Relaxed crystal structures

RaCa7Zr12O32 (Cm), relaxed in r2SCAN:
{"group": "Cm", "cell": {"a": 10.913, "b": 13.08, "c": 11.448, "beta": 111.17}, "sites": [["Ra", "2a", 0, 0, 0], ["Ca", "2a", 0.1588, 0, 0.4305], ["Ca", "2a", 0.51, 0, 0.991], ["Ca", "2a", 0.652, 0, 0.4289], ["Ca", "4b", 0.0037, 0.2492, 0.4901], ["Ca", "4b", 0.1583, 0.2543, 0.9282], ["Zr", "2a", 0.077, 0, 0.7025], ["Zr", "2a", 0.5769, 0, 0.7041], ["Zr", "4b", 0.0801, 0.2478, 0.2121], ["Zr", "4b", 0.3241, 0.3819, 0.2167], ["Zr", "4b", 0.3273, 0.3672, 0.7008], ["Zr", "4b", 0.3287, 0.1315, 0.709], ["Zr", "4b", 0.334, 0.1194, 0.2093], ["O", "2a", 0.2837, 0, 0.8068], ["O", "2a", 0.2899, 0, 0.3041], ["O", "2a", 0.3672, 0, 0.1081], ["O", "2a", 0.3716, 0, 0.6066], ["O", "2a", 0.7793, 0, 0.7973], ["O", "2a", 0.7979, 0, 0.3231], ["O", "2a", 0.8274, 0, 0.1038], ["O", "2a", 0.8705, 0, 0.6033], ["O", "4b", 0.0272, 0.1345, 0.3149], ["O", "4b", 0.0274, 0.3914, 0.8173], ["O", "4b", 0.0276, 0.1147, 0.8051], ["O", "4b", 0.0289, 0.3567, 0.3219], ["O", "4b", 0.1267, 0.3605, 0.1053], ["O", "4b", 0.1278, 0.3902, 0.5939], ["O", "4b", 0.1322, 0.1088, 0.5946], ["O", "4b", 0.1444, 0.1541, 0.0985], ["O", "4b", 0.288, 0.2493, 0.3144], ["O", "4b", 0.2955, 0.252, 0.8086], ["O", "4b", 0.3597, 0.2474, 0.602], ["O", "4b", 0.3759, 0.2552, 0.1111]]}

Ca7CdZr12O32 (Cm), relaxed in r2SCAN:
{"group": "Cm", "cell": {"a": 10.849, "b": 13.021, "c": 11.264, "beta": 111.17}, "sites": [["Ca", "2a", 0, 0, 0], ["Ca", "2a", 0.1529, 0, 0.4416], ["Ca", "2a", 0.5026, 0, 0.0013], ["Ca", "4b", 0.0025, 0.2502, 0.5014], ["Ca", "4b", 0.1529, 0.25, 0.9403], ["Cd", "2a", 0.6499, 0, 0.4364], ["Zr", "2a", 0.0785, 0, 0.7217], ["Zr", "2a", 0.577, 0, 0.7195], ["Zr", "4b", 0.0771, 0.2495, 0.2209], ["Zr", "4b", 0.3264, 0.3816, 0.2224], ["Zr", "4b", 0.327, 0.1177, 0.221], ["Zr", "4b", 0.327, 0.3685, 0.7179], ["Zr", "4b", 0.3278, 0.1322, 0.7212], ["O", "2a", 0.2852, 0, 0.8236], ["O", "2a", 0.2909, 0, 0.3233], ["O", "2a", 0.361, 0, 0.1171], ["O", "2a", 0.3704, 0, 0.6188], ["O", "2a", 0.784, 0, 0.8212], ["O", "2a", 0.7897, 0, 0.3257], ["O", "2a", 0.8613, 0, 0.1197], ["O", "2a", 0.8722, 0, 0.6183], ["O", "4b", 0.0252, 0.1411, 0.3326], ["O", "4b", 0.0257, 0.1094, 0.8314], ["O", "4b", 0.0268, 0.3607, 0.3322], ["O", "4b", 0.0266, 0.3907, 0.8315], ["O", "4b", 0.1283, 0.1406, 0.11], ["O", "4b", 0.1284, 0.3905, 0.6084], ["O", "4b", 0.1286, 0.3589, 0.1101], ["O", "4b", 0.1295, 0.1093, 0.6103], ["O", "4b", 0.2839, 0.2493, 0.3231], ["O", "4b", 0.293, 0.2509, 0.8232], ["O", "4b", 0.3624, 0.2493, 0.6169], ["O", "4b", 0.3704, 0.2501, 0.1199]]}

Ca7BeZr12O32 (Cm), relaxed in r2SCAN:
{"group": "Cm", "cell": {"a": 10.854, "b": 12.922, "c": 11.379, "beta": 111.36}, "sites": [["Ca", "2a", 0, 0, 0], ["Ca", "2a", 0.1589, 0, 0.4521], ["Ca", "2a", 0.5, 0, 0.0002], ["Ca", "4b", 0.0005, 0.2481, 0.5147], ["Ca", "4b", 0.151, 0.2511, 0.94], ["Be", "2a", 0.6157, 0, 0.3251], ["Zr", "2a", 0.0773, 0, 0.7302], ["Zr", "2a", 0.5735, 0, 0.7207], ["Zr", "4b", 0.0811, 0.2518, 0.225], ["Zr", "4b", 0.3216, 0.3706, 0.7183], ["Zr", "4b", 0.3259, 0.1164, 0.2208], ["Zr", "4b", 0.3268, 0.1329, 0.7291], ["Zr", "4b", 0.3296, 0.3794, 0.226], ["O", "2a", 0.285, 0, 0.8295], ["O", "2a", 0.2922, 0, 0.3253], ["O", "2a", 0.3433, 0, 0.1082], ["O", "2a", 0.3668, 0, 0.6236], ["O", "2a", 0.7595, 0, 0.313], ["O", "2a", 0.7819, 0, 0.8254], ["O", "2a", 0.8748, 0, 0.6289], ["O", "2a", 0.8765, 0, 0.1359], ["O", "4b", 0.0234, 0.3919, 0.839], ["O", "4b", 0.0249, 0.1105, 0.8375], ["O", "4b", 0.0273, 0.1485, 0.3415], ["O", "4b", 0.0401, 0.39, 0.3117], ["O", "4b", 0.1217, 0.3821, 0.6254], ["O", "4b", 0.1277, 0.1092, 0.6168], ["O", "4b", 0.128, 0.1419, 0.1157], ["O", "4b", 0.1354, 0.3569, 0.1108], ["O", "4b", 0.2884, 0.2466, 0.3268], ["O", "4b", 0.2964, 0.2515, 0.8312], ["O", "4b", 0.3574, 0.2492, 0.6206], ["O", "4b", 0.3748, 0.2496, 0.1277]]}

Ca7CoZr12O32 (Cm), relaxed in r2SCAN:
{"group": "Cm", "cell": {"a": 10.848, "b": 12.968, "c": 11.141, "beta": 110.3}, "sites": [["Ca", "2a", 0, 0, 0], ["Ca", "2a", 0.1571, 0, 0.4426], ["Ca", "2a", 0.5103, 0, 0.0021], ["Ca", "4b", 0.0146, 0.2522, 0.5022], ["Ca", "4b", 0.1607, 0.2505, 0.9401], ["Co", "2a", 0.6319, 0, 0.4312], ["Zr", "2a", 0.0911, 0, 0.7268], ["Zr", "2a", 0.5852, 0, 0.7158], ["Zr", "4b", 0.0771, 0.2475, 0.2192], ["Zr", "4b", 0.3246, 0.3818, 0.2293], ["Zr", "4b", 0.33, 0.1177, 0.2206], ["Zr", "4b", 0.3374, 0.1328, 0.7207], ["Zr", "4b", 0.3365, 0.3704, 0.711], ["O", "2a", 0.2943, 0, 0.3248], ["O", "2a", 0.2968, 0, 0.8255], ["O", "2a", 0.3626, 0, 0.114], ["O", "2a", 0.3809, 0, 0.6168], ["O", "2a", 0.7744, 0, 0.3275], ["O", "2a", 0.7901, 0, 0.8174], ["O", "2a", 0.8629, 0, 0.1259], ["O", "2a", 0.8902, 0, 0.6193], ["O", "4b", 0.0239, 0.1409, 0.3349], ["O", "4b", 0.0308, 0.3665, 0.3305], ["O", "4b", 0.0327, 0.1104, 0.832], ["O", "4b", 0.0362, 0.39, 0.8282], ["O", "4b", 0.1314, 0.1389, 0.1102], ["O", "4b", 0.1318, 0.3572, 0.1089], ["O", "4b", 0.1403, 0.3957, 0.5959], ["O", "4b", 0.1413, 0.11, 0.6116], ["O", "4b", 0.2832, 0.2471, 0.3241], ["O", "4b", 0.2987, 0.2533, 0.8193], ["O", "4b", 0.3734, 0.2509, 0.121], ["O", "4b", 0.3741, 0.2485, 0.6144]]}

Ca7ZnZr12O32 (Cm), relaxed in r2SCAN:
{"group": "Cm", "cell": {"a": 10.873, "b": 12.975, "c": 11.289, "beta": 111.07}, "sites": [["Ca", "2a", 0, 0, 0], ["Ca", "2a", 0.1591, 0, 0.4516], ["Ca", "2a", 0.505, 0, 0.0021], ["Ca", "4b", 0.0072, 0.2507, 0.5103], ["Ca", "4b", 0.1547, 0.251, 0.9407], ["Zn", "2a", 0.6266, 0, 0.3714], ["Zr", "2a", 0.0825, 0, 0.7295], ["Zr", "2a", 0.5795, 0, 0.7216], ["Zr", "4b", 0.0816, 0.249, 0.2254], ["Zr", "4b", 0.3284, 0.1176, 0.2244], ["Zr", "4b", 0.3278, 0.3701, 0.7185], ["Zr", "4b", 0.3311, 0.3803, 0.2272], ["Zr", "4b", 0.332, 0.1328, 0.7285], ["O", "2a", 0.2891, 0, 0.8304], ["O", "2a", 0.2927, 0, 0.3267], ["O", "2a", 0.3651, 0, 0.122], ["O", "2a", 0.373, 0, 0.6242], ["O", "2a", 0.7844, 0, 0.3277], ["O", "2a", 0.7868, 0, 0.8255], ["O", "2a", 0.8687, 0, 0.1287], ["O", "2a", 0.8795, 0, 0.627], ["O", "4b", 0.0284, 0.1431, 0.3391], ["O", "4b", 0.029, 0.1101, 0.8377], ["O", "4b", 0.0286, 0.3915, 0.8391], ["O", "4b", 0.0343, 0.3683, 0.3348], ["O", "4b", 0.1292, 0.3851, 0.622], ["O", "4b", 0.1318, 0.1405, 0.1154], ["O", "4b", 0.1335, 0.1096, 0.6168], ["O", "4b", 0.1337, 0.3592, 0.1168], ["O", "4b", 0.2878, 0.2478, 0.3275], ["O", "4b", 0.2995, 0.2516, 0.8303], ["O", "4b", 0.3647, 0.2489, 0.6209], ["O", "4b", 0.3754, 0.2501, 0.1268]]}

Ca7MgZr12O32 (Cm), relaxed in r2SCAN:
{"group": "Cm", "cell": {"a": 10.842, "b": 12.973, "c": 11.163, "beta": 110.45}, "sites": [["Ca", "2a", 0, 0, 0], ["Ca", "2a", 0.1556, 0, 0.4422], ["Ca", "2a", 0.5077, 0, 0.0008], ["Ca", "4b", 0.0115, 0.2523, 0.5021], ["Ca", "4b", 0.158, 0.2504, 0.9399], ["Mg", "2a", 0.6383, 0, 0.4272], ["Zr", "2a", 0.0868, 0, 0.7246], ["Zr", "2a", 0.5826, 0, 0.7149], ["Zr", "4b", 0.0765, 0.2486, 0.2198], ["Zr", "4b", 0.3249, 0.3817, 0.2277], ["Zr", "4b", 0.3285, 0.1177, 0.2204], ["Zr", "4b", 0.3335, 0.3699, 0.713], ["Zr", "4b", 0.3346, 0.1325, 0.7205], ["O", "2a", 0.2926, 0, 0.3241], ["O", "2a", 0.2931, 0, 0.8244], ["O", "2a", 0.3608, 0, 0.1138], ["O", "2a", 0.3776, 0, 0.6164], ["O", "2a", 0.7764, 0, 0.3278], ["O", "2a", 0.7878, 0, 0.8185], ["O", "2a", 0.8631, 0, 0.1252], ["O", "2a", 0.8843, 0, 0.6181], ["O", "4b", 0.0237, 0.1414, 0.3346], ["O", "4b", 0.0304, 0.11, 0.8316], ["O", "4b", 0.0296, 0.3669, 0.3302], ["O", "4b", 0.0333, 0.3902, 0.8283], ["O", "4b", 0.13, 0.1397, 0.11], ["O", "4b", 0.1308, 0.3579, 0.109], ["O", "4b", 0.1378, 0.1099, 0.6108], ["O", "4b", 0.1379, 0.395, 0.5979], ["O", "4b", 0.2829, 0.2477, 0.3241], ["O", "4b", 0.2968, 0.2524, 0.8205], ["O", "4b", 0.3708, 0.2488, 0.6148], ["O", "4b", 0.3722, 0.2509, 0.1208]]}

Ca7MgZr12O32 (Cm), no spin, relaxed in r2SCAN:
{"group": "Cm", "cell": {"a": 10.842, "b": 12.973, "c": 11.163, "beta": 110.45}, "sites": [["Ca", "2a", 0, 0, 0], ["Ca", "2a", 0.1556, 0, 0.4422], ["Ca", "2a", 0.5077, 0, 0.0008], ["Ca", "4b", 0.0115, 0.2523, 0.5021], ["Ca", "4b", 0.158, 0.2504, 0.9399], ["Mg", "2a", 0.6384, 0, 0.4272], ["Zr", "2a", 0.0868, 0, 0.7246], ["Zr", "2a", 0.5826, 0, 0.7149], ["Zr", "4b", 0.0765, 0.2486, 0.2198], ["Zr", "4b", 0.3285, 0.1177, 0.2204], ["Zr", "4b", 0.3335, 0.3699, 0.713], ["Zr", "4b", 0.3249, 0.3817, 0.2277], ["Zr", "4b", 0.3346, 0.1325, 0.7205], ["O", "2a", 0.2931, 0, 0.8244], ["O", "2a", 0.2925, 0, 0.3241], ["O", "2a", 0.3608, 0, 0.1138], ["O", "2a", 0.3776, 0, 0.6164], ["O", "2a", 0.7764, 0, 0.3278], ["O", "2a", 0.7878, 0, 0.8185], ["O", "2a", 0.8631, 0, 0.1252], ["O", "2a", 0.8843, 0, 0.6181], ["O", "4b", 0.0237, 0.1415, 0.3347], ["O", "4b", 0.0304, 0.11, 0.8316], ["O", "4b", 0.0332, 0.3902, 0.8283], ["O", "4b", 0.0296, 0.367, 0.3302], ["O", "4b", 0.1379, 0.395, 0.5979], ["O", "4b", 0.1299, 0.1397, 0.1101], ["O", "4b", 0.1378, 0.1099, 0.6108], ["O", "4b", 0.1308, 0.3579, 0.109], ["O", "4b", 0.2829, 0.2477, 0.3241], ["O", "4b", 0.2968, 0.2524, 0.8205], ["O", "4b", 0.3708, 0.2488, 0.6148], ["O", "4b", 0.3722, 0.2509, 0.1208]]}

BaCa7Zr12O32 (Cm), relaxed in r2SCAN:
{"group": "Cm", "cell": {"a": 10.896, "b": 13.069, "c": 11.421, "beta": 111.17}, "sites": [["Ba", "2a", 0, 0, 0], ["Ca", "2a", 0.156, 0, 0.4335], ["Ca", "2a", 0.5056, 0, 0.9931], ["Ca", "2a", 0.6509, 0, 0.4322], ["Ca", "4b", 0.0021, 0.2494, 0.4929], ["Ca", "4b", 0.1559, 0.2536, 0.9317], ["Zr", "2a", 0.0758, 0, 0.7068], ["Zr", "2a", 0.5758, 0, 0.7083], ["Zr", "4b", 0.0779, 0.2487, 0.2145], ["Zr", "4b", 0.3237, 0.3819, 0.2185], ["Zr", "4b", 0.3261, 0.3673, 0.7056], ["Zr", "4b", 0.3272, 0.1316, 0.7121], ["Zr", "4b", 0.3307, 0.1191, 0.2125], ["O", "2a", 0.2827, 0, 0.8107], ["O", "2a", 0.2882, 0, 0.3087], ["O", "2a", 0.3633, 0, 0.1103], ["O", "2a", 0.3702, 0, 0.6099], ["O", "2a", 0.7792, 0, 0.8032], ["O", "2a", 0.7958, 0, 0.3242], ["O", "2a", 0.8355, 0, 0.1083], ["O", "2a", 0.8693, 0, 0.6073], ["O", "4b", 0.0263, 0.1139, 0.8109], ["O", "4b", 0.0258, 0.1366, 0.3197], ["O", "4b", 0.0258, 0.3913, 0.821], ["O", "4b", 0.0266, 0.3577, 0.3244], ["O", "4b", 0.1262, 0.3607, 0.1068], ["O", "4b", 0.1268, 0.3903, 0.598], ["O", "4b", 0.1303, 0.1089, 0.5984], ["O", "4b", 0.1391, 0.1518, 0.1014], ["O", "4b", 0.2856, 0.2495, 0.3167], ["O", "4b", 0.2938, 0.2516, 0.8125], ["O", "4b", 0.3588, 0.248, 0.6058], ["O", "4b", 0.3732, 0.2538, 0.1135]]}

SrCa7Zr12O32 (Cm), relaxed in r2SCAN:
{"group": "Cm", "cell": {"a": 10.864, "b": 13.047, "c": 11.364, "beta": 111.17}, "sites": [["Sr", "2a", 0, 0, 0], ["Ca", "2a", 0.1533, 0, 0.4389], ["Ca", "2a", 0.5019, 0, 0.9983], ["Ca", "2a", 0.6507, 0, 0.4381], ["Ca", "4b", 0.001, 0.2497, 0.4982], ["Ca", "4b", 0.1534, 0.2518, 0.9382], ["Zr", "2a", 0.0756, 0, 0.7152], ["Zr", "2a", 0.5758, 0, 0.7165], ["Zr", "4b", 0.0765, 0.2497, 0.2192], ["Zr", "4b", 0.3249, 0.382, 0.2214], ["Zr", "4b", 0.3263, 0.1318, 0.7181], ["Zr", "4b", 0.3257, 0.3676, 0.7146], ["Zr", "4b", 0.3276, 0.1185, 0.2184], ["O", "2a", 0.2825, 0, 0.8183], ["O", "2a", 0.2896, 0, 0.3184], ["O", "2a", 0.3606, 0, 0.1153], ["O", "2a", 0.3694, 0, 0.6163], ["O", "2a", 0.781, 0, 0.8147], ["O", "2a", 0.7931, 0, 0.3255], ["O", "2a", 0.8507, 0, 0.1159], ["O", "2a", 0.8688, 0, 0.6147], ["O", "4b", 0.0253, 0.1117, 0.8228], ["O", "4b", 0.0251, 0.1394, 0.328], ["O", "4b", 0.025, 0.3589, 0.3295], ["O", "4b", 0.025, 0.391, 0.8281], ["O", "4b", 0.1268, 0.3602, 0.1097], ["O", "4b", 0.1268, 0.3906, 0.6056], ["O", "4b", 0.1285, 0.1091, 0.6058], ["O", "4b", 0.1321, 0.146, 0.1074], ["O", "4b", 0.2838, 0.2498, 0.3212], ["O", "4b", 0.2925, 0.2509, 0.8198], ["O", "4b", 0.3593, 0.2489, 0.6132], ["O", "4b", 0.3705, 0.2515, 0.118]]}
